Relaxed structures from a DFT study of an N dangling bond (backed by two Si) near the interface of Si3N4 on the polar faces of GaN

They can include metastable forms and reference structures, such as a clean host or a free molecule. Learned potentials proposed many of the starting structures, and made any amorphous part.

A reaction's end (Ga75H22N146Si50, charge +1), relaxed in r2SCAN:
293
Lattice="11.4786 0 0 -0.4415 11.4701 0 -0.2932 -0.2245 23.9293" pbc="T T T"
H 7.37 10.243 0.033
N 0.017 6.62 0.547
N 9.173 4.395 0.664
N 1.643 0.433 0.85
N 6.956 1.964 0.806
N 3.803 2.708 0.824
N 0.704 3.525 0.8
N 6.104 4.974 0.768
N 2.133 8.858 0.84
N 10.492 9.639 0.843
N 4.289 11.086 0.764
N 10.045 1.208 0.914
N 3.024 5.765 0.856
N 8.279 7.349 0.928
N 5.229 8.066 0.894
N 7.402 10.38 1.033
Ga 6.516 0.26 1.45
Ga 3.341 0.89 1.45
Ga 8.664 2.509 1.364
Ga 5.653 3.161 1.42
Ga 10.931 4.86 1.419
Ga 4.716 6.25 1.426
Ga 1.763 7.027 1.379
Ga 10.116 7.828 1.367
Ga 0.806 10.182 1.411
Ga 0.383 1.665 1.455
Ga 2.543 4.075 1.455
Ga 7.826 5.551 1.462
Ga 3.888 9.337 1.489
Ga 9.183 10.896 1.535
Ga 6.958 8.596 1.573
N 8.748 2.51 3.349
N 10.944 4.815 3.339
N 10.084 7.831 3.326
N 6.514 0.183 3.408
N 3.448 0.936 3.401
N 0.339 1.732 3.406
N 5.621 3.25 3.375
N 2.536 3.99 3.397
N 7.852 5.54 3.379
N 4.787 6.303 3.387
N 1.67 7.08 3.357
N 3.886 9.357 3.408
N 0.787 10.115 3.382
N 9.186 10.899 3.447
N 6.972 8.597 3.474
Ga 1.666 0.436 4.024
Ga 10.061 1.235 4.046
Ga 6.971 1.985 3.997
Ga 3.868 2.724 4.031
Ga 0.781 3.504 4.029
Ga 9.186 4.27 4.015
Ga 6.077 5.019 4.025
Ga 2.998 5.792 3.988
Ga -0.073 6.585 4.024
Ga 8.327 7.324 4.028
Ga 2.101 8.853 4.03
Ga 10.522 9.615 4.037
Ga 5.198 8.07 4.064
Ga 7.407 10.403 4.066
Ga 4.321 11.149 4.059
N 3.002 5.792 5.949
N 1.671 0.444 5.986
N 10.073 1.218 5.997
N 6.979 1.976 5.957
N 3.878 2.734 5.98
N 0.791 3.504 5.975
N 9.198 4.273 5.957
N 6.096 5.023 5.965
N -0.084 6.57 5.968
N 8.325 7.336 5.966
N 5.205 8.084 5.995
N 2.113 8.865 5.977
N 10.519 9.63 5.98
N 7.423 10.4 6.001
N 4.321 11.151 6.003
Ga 6.531 0.199 6.623
Ga 3.429 0.958 6.634
Ga 0.365 1.723 6.644
Ga 8.739 2.488 6.604
Ga 5.648 3.237 6.602
Ga 2.559 4.015 6.612
Ga 10.963 4.782 6.609
Ga 7.863 5.547 6.575
Ga 4.764 6.289 6.602
Ga 1.695 7.074 6.597
Ga 10.086 7.859 6.62
Ga 6.981 8.607 6.594
Ga 3.877 9.362 6.617
Ga 0.799 10.139 6.647
Ga 9.197 10.898 6.629
N 7.866 5.56 8.508
N 4.774 6.281 8.547
N 1.705 7.079 8.537
N 6.985 8.613 8.531
N 6.53 0.186 8.577
N 3.433 0.961 8.588
N 0.379 1.72 8.614
N 8.743 2.491 8.553
N 5.65 3.231 8.55
N 2.565 4.011 8.567
N 10.981 4.783 8.556
N 10.098 7.892 8.565
N 3.881 9.349 8.554
N 0.81 10.143 8.614
N 9.203 10.9 8.585
Ga 9.191 4.296 9.131
Ga -0.063 6.592 9.146
Ga 8.324 7.345 9.131
Ga 5.222 8.074 9.142
Ga 10.073 1.22 9.199
Ga 6.976 1.973 9.192
Ga 3.884 2.745 9.224
Ga 0.822 3.507 9.249
Ga 6.115 5.012 9.157
Ga 3.002 5.793 9.199
Ga 2.127 8.846 9.224
Ga 7.431 10.386 9.188
Ga 4.302 11.132 9.18
Ga 1.698 0.439 9.299
Ga 10.535 9.67 9.289
N 8.344 7.371 11.044
N 10.057 1.238 11.138
N 9.19 4.338 11.053
N 6.137 4.981 11.104
N 3.001 5.793 11.143
N -0.061 6.627 11.065
N 5.244 8.042 11.076
N 4.264 11.086 11.116
N 6.981 1.952 11.158
N 3.888 2.753 11.181
N 0.821 3.522 11.244
N 2.146 8.818 11.177
N 7.425 10.384 11.151
N 1.717 0.429 11.295
N 10.552 9.736 11.322
Ga 10.953 4.86 11.647
Ga 6.472 0.142 11.699
Ga 8.762 2.561 11.683
Ga 7.864 5.617 11.713
Ga 4.793 6.248 11.693
Ga 10.093 7.891 11.732
Ga 6.997 8.582 11.7
Ga 3.929 9.273 11.749
Ga 5.665 3.218 11.771
Ga 1.675 7.04 11.813
Ga 3.498 0.963 11.861
Ga 0.338 1.711 11.857
Ga 2.593 4.049 11.921
Ga 9.12 10.993 11.856
Ga 0.93 10.091 11.993
H 0.167 1.55 13.398
N 6.088 -0.053 13.525
H 3.876 1.151 13.461
N 8.928 2.951 13.534
N 10.795 5.18 13.586
N 8.082 5.771 13.63
N 5.014 6.096 13.585
N 10.013 7.803 13.633
N 6.996 8.277 13.593
N 1.413 7.102 13.743
N 4.076 8.659 13.74
N 5.573 3.136 13.847
N 2.937 4.274 13.798
N 9.011 -0.016 13.905
N 1.62 9.79 13.921
H -0.013 4.518 13.995
H 6.543 3.378 14.079
Si 9.144 4.563 14.073
Si 8.412 7.409 14.138
H 4.276 9.602 14.112
Si 5.508 7.596 14.183
Si 4.554 4.645 14.333
Si -0.207 6.812 14.257
H 0.432 2.691 14.435
H 9.315 10.956 14.439
Si 5.554 1.302 14.511
Si 2.407 8.308 14.465
Si 6.948 11.158 14.59
Si 8.803 1.702 14.67
N 7.227 1.359 15.231
N 0.551 3.377 15.189
Si 0.955 10.59 15.193
Si 2.179 3.895 15.27
N 1.569 0.803 15.418
N 10.716 10.637 15.57
N 9.194 4.32 15.745
N 3.387 2.743 15.84
N 8.484 7.844 15.85
N 4.656 0.444 15.882
N 10.073 1.816 15.863
N 5.706 7.636 15.897
N 6.601 10.166 15.914
N -0.38 6.746 16.014
Si -0.069 0.816 16.118
N 4.719 4.848 16.061
Si 3.042 1.175 16.246
Si 10.584 3.433 16.169
N 2.814 8.026 16.166
H 9.032 5.114 16.349
N 1.955 5.224 16.425
Si 7.05 8.579 16.416
Si 4.575 3.353 16.947
Si 9.825 7.573 16.878
Si 4.392 7.928 16.891
N 1.314 10.051 16.861
Si 5.281 10.867 16.891
H 6.444 2.045 17.01
Si 3.473 5.4 17.191
Si 0.506 5.73 17.16
Si -0.351 10.207 17.196
N 4.26 9.58 17.513
Si 2.523 9.168 17.574
N 5.737 2.371 17.678
N 11.028 4.122 17.65
N -0.132 0.369 17.842
H 6.832 6.053 17.846
N 2.598 1.364 17.887
N 10.344 8.928 17.889
N 6.878 0.136 18.139
N 9.428 6.439 18.094
N 4.085 6.703 18.098
N 7.109 8.763 18.13
N 3.56 4.014 18.185
H 2.127 0.601 18.344
N 0.625 6.733 18.587
Si 7.953 6.022 18.797
Si 7.395 10.366 18.821
Si 2.73 2.743 18.89
Si 5.925 1.301 19.117
H 8.576 2.156 19.071
Si 10.048 3.931 19.095
Si 10.449 0.623 19.236
N 2.125 8.846 19.314
N 8.363 4.447 19.354
Si 10.593 6.522 19.38
N 9.026 10.672 19.421
N 9.513 2.152 19.481
Si 10.16 9.299 19.596
Si 6.533 8.147 19.703
Si 4.297 6.306 19.818
N 5.031 -0.061 19.927
N 1.388 3.075 19.937
Si 1.624 7.275 19.938
N 3.885 2.276 20.056
N 10.955 4.989 20.089
N 5.435 4.923 20.168
N 6.439 2.509 20.347
N 2.592 5.879 20.281
N 7.527 6.887 20.253
N 9.927 7.795 20.3
N 4.929 7.951 20.261
N 6.689 9.782 20.28
Si 7.082 4.111 20.437
N 2.21 0.319 20.451
Si 1.177 4.673 20.619
N 0.013 9.905 20.556
Si 1.765 10.068 20.556
Si 4.906 3.372 20.745
Si 3.833 0.732 20.775
Si 4.83 9.767 20.783
N 11.111 0.97 20.855
Si 1.221 1.618 20.959
H -0.36 10.681 21.108
Si 9.646 1.654 21.44
Si 8.724 7.431 21.47
H 0.176 8.226 21.527
N 0.715 7.361 21.562
N 3.189 9.893 21.653
Si 7.308 10.179 21.855
N 8.448 0.459 21.955
N 7.33 4.347 22.173
N 0.768 4.807 22.324
N 8.266 8.846 22.286
H 7.693 0.98 22.422
N 10.059 3.047 22.382
N 4.491 3.642 22.391
N 9.541 6.057 22.357
N 5.592 10.223 22.374
N 4.098 0.952 22.453
N 1.668 2.272 22.491
H 5.441 6.129 22.574
Si -0.158 6.23 22.66
Si 8.927 4.435 22.833
Si 4.086 10.845 22.95
Si 3.418 2.399 23.036
Si 0.37 3.307 23.01
Si 5.746 4.735 22.954
H 1.889 8.633 23.748
H 9.719 0.88 23.831
H 7.936 7.257 23.847
H 4.977 7.884 23.804
H 10.07 9.447 23.756

A reaction's end (Ga75H22N146Si50, charge +1), relaxed in r2SCAN:
293
Lattice="11.4786 0 0 -0.4415 11.4701 0 -0.2932 -0.2245 23.9293" pbc="T T T"
N 10.172 1.232 0.445
N 0.034 6.622 0.545
N 9.186 4.395 0.686
N 1.689 0.424 0.822
N 7.002 1.941 0.761
N 3.843 2.705 0.837
N 0.772 3.564 0.839
N 6.138 4.968 0.766
N 2.16 8.843 0.83
N 10.542 9.629 0.783
N 4.28 11.067 0.775
N 3.063 5.77 0.855
N 8.31 7.341 0.926
N 5.266 8.069 0.883
N 7.425 10.389 0.985
Ga 8.742 2.493 1.26
Ga 9.242 10.967 1.327
Ga 6.533 0.255 1.436
Ga 0.413 1.676 1.365
Ga 5.703 3.153 1.403
Ga 10.953 4.866 1.426
Ga 4.755 6.245 1.426
Ga 1.785 7.015 1.374
Ga 10.14 7.833 1.355
Ga 0.843 10.178 1.393
Ga 3.358 0.905 1.475
Ga 2.591 4.084 1.475
Ga 7.851 5.548 1.47
Ga 3.905 9.311 1.499
Ga 7.005 8.601 1.554
N 0.362 1.735 3.334
N 8.796 2.497 3.264
N 10.97 4.825 3.341
N 10.109 7.841 3.31
N 9.223 10.933 3.295
N 6.534 0.185 3.382
N 3.475 0.941 3.408
N 5.661 3.247 3.358
N 2.576 3.996 3.409
N 7.878 5.542 3.382
N 4.818 6.307 3.386
N 1.695 7.081 3.352
N 3.911 9.353 3.408
N 0.818 10.12 3.36
N 7.004 8.606 3.452
Ga 1.682 0.444 4.001
Ga 10.095 1.232 3.994
Ga 7.015 1.984 3.963
Ga 3.907 2.729 4.032
Ga 0.807 3.503 4.003
Ga 9.214 4.26 3.988
Ga 6.106 5.018 4.022
Ga 3.027 5.801 3.994
Ga -0.05 6.595 4.021
Ga 8.354 7.329 4.019
Ga 2.122 8.854 4.026
Ga 10.534 9.641 3.98
Ga 7.458 10.419 4.006
Ga 5.234 8.074 4.06
Ga 4.347 11.148 4.055
N 7.01 1.98 5.927
N 9.217 4.269 5.933
N 10.531 9.644 5.935
N 1.69 0.454 5.964
N 10.096 1.22 5.952
N 3.906 2.739 5.977
N 0.812 3.506 5.954
N 6.117 5.026 5.96
N 3.024 5.801 5.95
N -0.064 6.579 5.963
N 8.345 7.341 5.955
N 5.23 8.091 5.989
N 2.132 8.872 5.969
N 7.456 10.41 5.953
N 4.346 11.155 5.994
Ga 6.562 0.203 6.601
Ga 3.45 0.962 6.624
Ga 0.382 1.729 6.629
Ga 8.765 2.488 6.588
Ga 5.677 3.239 6.595
Ga 2.58 4.019 6.604
Ga 10.982 4.785 6.594
Ga 7.887 5.549 6.565
Ga 4.787 6.295 6.602
Ga 1.714 7.082 6.598
Ga 10.105 7.875 6.603
Ga 7.007 8.621 6.578
Ga 3.897 9.367 6.613
Ga 0.811 10.147 6.626
Ga 9.218 10.908 6.61
N 8.761 2.496 8.538
N 5.67 3.236 8.543
N 10.995 4.79 8.544
N 7.883 5.565 8.499
N 4.791 6.288 8.546
N 1.719 7.088 8.536
N 6.999 8.627 8.518
N 6.55 0.193 8.559
N 3.448 0.966 8.576
N 0.392 1.727 8.598
N 2.58 4.018 8.559
N 10.111 7.904 8.55
N 3.894 9.356 8.55
N 0.82 10.149 8.594
N 9.217 10.909 8.568
Ga 9.207 4.3 9.129
Ga -0.052 6.601 9.14
Ga 8.337 7.354 9.121
Ga 5.237 8.082 9.14
Ga 10.089 1.228 9.197
Ga 6.996 1.978 9.189
Ga 3.9 2.75 9.217
Ga 0.835 3.514 9.243
Ga 6.132 5.017 9.156
Ga 3.016 5.8 9.199
Ga 2.136 8.859 9.223
Ga 7.447 10.397 9.186
Ga 4.321 11.141 9.175
Ga 1.71 0.444 9.287
Ga 10.548 9.68 9.283
N 8.347 7.38 11.036
N 10.067 1.246 11.137
N 9.199 4.342 11.053
N 6.144 4.988 11.106
N 3.008 5.804 11.144
N -0.057 6.638 11.059
N 5.249 8.05 11.076
N 4.279 11.096 11.111
N 6.996 1.962 11.157
N 3.899 2.76 11.172
N 0.829 3.53 11.241
N 2.147 8.835 11.181
N 7.433 10.396 11.154
N 1.724 0.433 11.273
N 10.557 9.745 11.316
Ga 6.48 0.155 11.711
Ga 8.776 2.567 11.698
Ga 10.962 4.87 11.652
Ga 7.873 5.626 11.713
Ga 4.8 6.255 11.7
Ga 10.094 7.901 11.73
Ga 7.001 8.59 11.701
Ga 3.934 9.285 11.746
Ga 5.672 3.222 11.771
Ga 1.678 7.052 11.815
Ga 3.498 0.969 11.861
Ga 0.353 1.715 11.856
Ga 2.605 4.056 11.92
Ga 9.13 11.002 11.862
Ga 0.93 10.107 12.006
H 0.207 1.526 13.395
N 6.099 -0.016 13.542
H 3.806 1.138 13.451
N 8.945 2.954 13.551
N 10.793 5.204 13.586
N 8.081 5.78 13.632
N 5.014 6.107 13.597
N 9.999 7.825 13.631
N 6.985 8.289 13.595
N 1.405 7.127 13.742
N 4.059 8.682 13.744
N 2.95 4.278 13.796
N 9.022 -0.003 13.934
N 5.578 3.139 13.862
H -0.014 4.54 14.001
N 1.57 9.817 13.962
H 6.55 3.384 14.088
Si 9.149 4.576 14.079
Si 8.402 7.422 14.144
H 4.265 9.623 14.118
Si 5.496 7.613 14.189
Si 4.557 4.653 14.346
Si -0.217 6.84 14.261
H 0.445 2.664 14.448
Si 2.386 8.338 14.477
H 9.319 10.966 14.478
Si 5.58 1.324 14.552
Si 6.956 11.174 14.612
Si 8.826 1.715 14.709
N 0.551 3.398 15.155
N 7.243 1.372 15.272
Si 2.173 3.908 15.261
Si 0.891 10.597 15.251
N 1.514 0.804 15.51
N 9.202 4.331 15.749
N 10.666 10.641 15.679
N 3.365 2.739 15.847
N 4.647 0.453 15.901
N 10.087 1.836 15.915
N 5.694 7.649 15.906
N 8.469 7.859 15.856
N 6.589 10.175 15.929
N -0.386 6.792 16.017
N 4.708 4.84 16.081
Si 10.61 3.46 16.17
N 2.809 8.046 16.174
Si -0.111 0.804 16.276
Si 3.015 1.177 16.275
H 9.046 5.124 16.355
N 1.954 5.258 16.397
Si 7.039 8.587 16.433
Si 9.804 7.582 16.893
Si 4.38 7.931 16.9
N 1.284 10.027 16.901
Si 5.264 10.863 16.902
H 6.415 2.059 17.028
Si 4.536 3.349 16.967
Si 0.502 5.753 17.148
Si 3.451 5.403 17.195
Si -0.369 10.194 17.296
N 4.252 9.578 17.545
N 11.073 4.208 17.614
Si 2.511 9.167 17.596
N 5.702 2.368 17.699
H 6.806 6.045 17.834
N 2.587 1.354 17.927
N 10.293 8.917 17.943
N -0.156 0.308 18.007
N 9.395 6.434 18.089
N 4.072 6.704 18.108
N 6.856 0.122 18.169
N 3.501 4.011 18.194
N 7.088 8.77 18.155
H 2.018 0.623 18.326
H 8.776 2.129 18.595
N 0.609 6.748 18.59
Si 7.925 5.981 18.786
Si 2.661 2.744 18.918
Si 7.376 10.364 18.864
Si 10.065 3.881 19.05
Si 5.923 1.296 19.117
N 9.639 2.199 19.13
N 8.354 4.42 19.335
N 2.118 8.849 19.344
Si 10.367 0.684 19.422
Si 10.569 6.504 19.366
N 8.972 10.666 19.541
Si 10.114 9.285 19.643
Si 6.515 8.127 19.717
Si 4.273 6.274 19.823
N 4.96 -0.049 19.927
Si 1.605 7.264 19.946
N 1.29 3.026 19.957
N 3.796 2.322 20.115
N 10.927 4.974 20.078
N 5.431 4.909 20.17
N 7.497 6.856 20.246
N 2.57 5.861 20.276
N 9.906 7.761 20.32
N 4.903 7.953 20.284
N 6.642 9.768 20.322
N 6.387 2.467 20.363
Si 7.121 4.027 20.439
N 2.14 0.308 20.508
Si 1.121 4.65 20.614
N -0.034 9.884 20.605
Si 1.703 10.054 20.577
Si 4.752 9.765 20.716
Si 3.759 0.769 20.766
Si 4.888 3.38 20.751
Si 1.134 1.603 21.048
N 11.001 0.936 21.134
H -0.389 10.705 21.113
Si 8.709 7.33 21.46
H 0.162 8.228 21.53
N 0.71 7.369 21.57
N 3.151 9.852 21.685
Si 7.423 10.092 21.848
H 6.134 -0.063 21.99
N 8.425 0.273 22.177
N 7.37 4.288 22.174
N 0.783 4.832 22.323
N 8.225 8.717 22.314
N 5.551 10.442 22.33
N 4.521 3.633 22.413
N 9.551 6.012 22.364
N 4.046 0.944 22.454
Si 9.857 1.267 22.514
N 1.677 2.305 22.532
N 10.14 3.035 22.522
H 5.51 6.112 22.569
Si -0.154 6.235 22.659
H 7.707 0.721 22.763
Si 8.974 4.383 22.844
Si 3.417 2.42 23.048
Si 5.795 4.712 22.95
Si 3.913 10.839 22.98
Si 0.392 3.359 23.05
H 1.915 8.601 23.737
H 10.193 9.393 23.691
H 7.968 7.24 23.843
H 4.99 7.837 23.792
H 7.017 10.049 23.92

A reaction's end (Ga75H22N146Si50, charge +1), relaxed in r2SCAN under constraints:
293
Lattice="11.4786 0 0 -0.4415 11.4701 0 -0.2932 -0.2245 23.9293" pbc="T T T"
H 7.205 10.292 0.029
N 10.148 1.23 0.482
N 0.02 6.614 0.543
N 9.164 4.381 0.685
N 1.674 0.421 0.831
N 6.965 1.896 0.772
N 3.818 2.702 0.844
N 0.751 3.554 0.832
N 6.121 4.957 0.769
N 2.149 8.844 0.825
N 10.521 9.625 0.776
N 4.281 11.084 0.794
N 3.047 5.764 0.853
N 8.293 7.336 0.919
N 5.252 8.066 0.893
N 7.401 10.38 1.018
Ga 8.805 2.478 1.254
Ga 10.123 7.831 1.345
Ga 9.219 10.962 1.312
Ga 0.392 1.665 1.366
Ga 5.629 3.182 1.418
Ga 10.945 4.865 1.419
Ga 4.73 6.258 1.427
Ga 1.77 7.016 1.365
Ga 0.822 10.172 1.382
Ga 6.484 0.16 1.517
Ga 3.344 0.885 1.474
Ga 2.554 4.085 1.472
Ga 7.843 5.55 1.464
Ga 3.892 9.315 1.493
Ga 6.992 8.587 1.561
N 8.76 2.483 3.24
N 0.344 1.73 3.341
N 5.657 3.229 3.344
N 10.955 4.815 3.336
N 1.683 7.074 3.347
N 10.096 7.833 3.306
N 9.206 10.921 3.296
N 6.521 0.187 3.421
N 3.461 0.934 3.412
N 2.563 3.99 3.407
N 7.864 5.535 3.377
N 4.805 6.299 3.385
N 3.9 9.349 3.41
N 0.804 10.112 3.356
N 6.991 8.597 3.463
Ga 1.664 0.435 4
Ga 10.079 1.217 3.988
Ga 7.003 1.98 3.996
Ga 3.887 2.719 4.034
Ga 0.793 3.495 4.005
Ga 9.199 4.252 3.979
Ga 6.096 5.016 4.021
Ga 3.012 5.795 3.994
Ga -0.063 6.588 4.017
Ga 8.345 7.322 4.021
Ga 2.107 8.848 4.024
Ga 10.522 9.632 3.977
Ga 7.456 10.403 4.021
Ga 5.22 8.069 4.064
Ga 4.32 11.138 4.075
N 10.083 1.214 5.948
N 7 1.975 5.941
N 9.208 4.257 5.924
N 3.016 5.793 5.95
N 10.522 9.636 5.934
N 1.68 0.446 5.964
N 3.899 2.732 5.976
N 0.804 3.499 5.955
N 6.108 5.015 5.955
N -0.073 6.57 5.96
N 8.337 7.331 5.957
N 5.22 8.083 5.993
N 2.123 8.864 5.968
N 7.446 10.402 5.963
N 4.335 11.147 6.006
Ga 6.553 0.192 6.613
Ga 3.438 0.955 6.631
Ga 0.372 1.721 6.628
Ga 8.761 2.481 6.597
Ga 5.665 3.234 6.606
Ga 2.571 4.013 6.607
Ga 10.974 4.777 6.593
Ga 7.879 5.539 6.564
Ga 4.778 6.287 6.604
Ga 1.705 7.074 6.598
Ga 10.098 7.866 6.604
Ga 6.998 8.61 6.584
Ga 3.886 9.356 6.621
Ga 0.802 10.138 6.627
Ga 9.211 10.9 6.614
N 8.757 2.488 8.541
N 5.665 3.228 8.549
N 10.99 4.781 8.541
N 7.878 5.555 8.498
N 4.788 6.279 8.547
N 1.717 7.079 8.536
N 10.108 7.896 8.55
N 6.996 8.618 8.523
N 6.545 0.186 8.566
N 3.444 0.959 8.58
N 0.386 1.719 8.596
N 2.576 4.009 8.56
N 3.89 9.348 8.555
N 0.815 10.139 8.593
N 9.213 10.902 8.57
Ga 9.204 4.294 9.133
Ga -0.055 6.592 9.141
Ga 8.335 7.345 9.124
Ga 5.234 8.073 9.145
Ga 10.086 1.219 9.201
Ga 6.992 1.97 9.196
Ga 3.895 2.742 9.225
Ga 0.832 3.506 9.245
Ga 6.129 5.009 9.163
Ga 3.013 5.791 9.202
Ga 2.132 8.85 9.227
Ga 7.444 10.388 9.193
Ga 4.316 11.132 9.185
Ga 1.704 0.434 9.288
Ga 10.545 9.671 9.287
N 8.349 7.37 11.037
N 10.067 1.238 11.139
N 9.201 4.336 11.054
N 6.146 4.979 11.112
N 3.011 5.795 11.146
N -0.054 6.629 11.059
N 5.251 8.041 11.079
N 4.28 11.088 11.119
N 6.997 1.955 11.16
N 3.899 2.75 11.177
N 0.832 3.522 11.242
N 2.149 8.826 11.181
N 7.433 10.389 11.159
N 1.719 0.422 11.268
N 10.557 9.736 11.317
Ga 6.48 0.15 11.72
Ga 8.778 2.56 11.7
Ga 10.965 4.862 11.654
Ga 7.875 5.618 11.72
Ga 4.802 6.247 11.707
Ga 10.097 7.891 11.733
Ga 7.004 8.582 11.704
Ga 5.671 3.212 11.776
Ga 1.681 7.044 11.816
Ga 3.936 9.276 11.752
Ga 3.49 0.957 11.873
Ga 0.354 1.706 11.857
Ga 2.609 4.047 11.927
Ga 9.132 10.994 11.869
Ga 0.932 10.098 12.009
H 3.755 1.111 13.45
H 0.21 1.521 13.395
N 6.118 -0.002 13.555
N 8.953 2.949 13.552
N 10.804 5.196 13.587
N 8.091 5.774 13.637
N 5.026 6.101 13.603
N 10.01 7.816 13.632
N 6.997 8.283 13.596
N 1.417 7.117 13.741
N 4.071 8.676 13.747
N 2.968 4.269 13.803
N 9.04 -0.012 13.934
N 5.596 3.131 13.871
H -0.002 4.532 14.001
N 1.58 9.807 13.959
H 6.57 3.384 14.081
Si 9.16 4.57 14.082
H 4.273 9.616 14.122
Si 8.413 7.418 14.151
Si 5.51 7.609 14.195
Si -0.204 6.832 14.263
Si 4.574 4.647 14.354
H 0.466 2.661 14.451
Si 2.395 8.328 14.48
H 9.34 10.962 14.481
Si 5.629 1.333 14.582
Si 6.977 11.166 14.62
Si 8.852 1.709 14.709
N 0.571 3.396 15.157
Si 0.912 10.595 15.249
N 7.277 1.368 15.292
Si 2.192 3.904 15.269
N 1.542 0.804 15.498
N 10.688 10.643 15.675
N 9.217 4.327 15.751
N 4.681 0.47 15.914
N 10.112 1.835 15.906
N 3.391 2.74 15.86
N 5.709 7.644 15.909
N 8.486 7.857 15.862
N 6.606 10.164 15.931
N -0.364 6.788 16.015
N 4.731 4.837 16.09
Si 10.629 3.458 16.17
N 2.816 8.033 16.175
Si -0.085 0.805 16.273
Si 3.039 1.173 16.272
H 9.071 5.127 16.351
N 1.97 5.249 16.406
Si 7.055 8.579 16.451
Si 9.833 7.593 16.891
Si 4.39 7.931 16.898
N 1.307 10.032 16.896
Si 5.283 10.851 16.904
Si 4.561 3.351 16.982
H 6.475 2.104 17.117
Si 3.466 5.398 17.2
Si 0.515 5.75 17.156
Si -0.346 10.204 17.299
N 4.259 9.575 17.532
N 11.084 4.206 17.614
Si 2.522 9.165 17.602
N 5.734 2.398 17.764
H 6.83 6.056 17.802
N 2.616 1.343 17.924
N 10.333 8.912 17.942
N -0.122 0.325 17.997
N 9.426 6.441 18.083
N 4.085 6.7 18.105
N 6.844 0.109 18.169
N 3.527 4.011 18.208
N 7.094 8.757 18.169
H 2.037 0.618 18.322
H 8.781 2.133 18.536
N 0.621 6.735 18.603
Si 7.948 6.014 18.757
Si 2.709 2.725 18.921
Si 7.375 10.357 18.892
Si 10.059 3.884 19.039
Si 5.859 1.231 19.111
N 9.628 2.205 19.095
N 8.347 4.441 19.318
N 2.12 8.85 19.344
Si 10.369 0.693 19.405
Si 10.578 6.509 19.383
N 8.991 10.672 19.468
Si 10.116 9.299 19.641
Si 6.519 8.126 19.741
Si 4.27 6.305 19.819
N 5 -0.081 19.973
N 1.376 3.039 19.978
Si 1.612 7.271 19.95
N 3.923 2.26 20.051
N 10.932 4.961 20.076
N 5.443 4.879 20.163
N 7.498 6.826 20.243
N 2.586 5.869 20.289
N 9.893 7.772 20.322
N 4.911 7.916 20.303
N 6.655 9.754 20.342
N 6.466 2.46 20.428
Si 7.111 4.184 20.442
N 2.165 0.327 20.507
Si 1.136 4.653 20.613
N -0.021 9.894 20.601
Si 1.723 10.066 20.584
Si 3.792 0.721 20.807
Si 4.862 3.395 20.784
Si 4.822 9.737 20.845
Si 1.135 1.6 21.035
N 11.007 0.971 21.085
H -0.385 10.713 21.108
H 6.879 1.951 21.217
Si 8.689 7.377 21.483
H 0.159 8.223 21.527
N 0.7 7.358 21.566
N 3.149 9.891 21.686
Si 7.31 10.173 21.942
N 8.436 0.247 22.143
N 7.347 4.292 22.187
N 0.774 4.815 22.322
N 8.162 8.722 22.338
N 4.498 3.634 22.426
N 9.541 6.007 22.361
N 5.548 10.218 22.433
N 4.104 0.959 22.481
Si 9.752 1.21 22.466
N 1.668 2.287 22.537
N 10.111 3.014 22.525
H 5.476 6.125 22.567
Si -0.167 6.222 22.649
Si 8.978 4.378 22.838
Si 0.359 3.336 23.037
Si 5.769 4.736 22.959
Si 4.049 10.827 22.97
Si 3.384 2.392 23.059
H 6.628 1.425 23.698
H 1.914 8.616 23.732
H 10.149 9.388 23.683
H 7.944 7.291 23.838
H 4.998 7.896 23.802
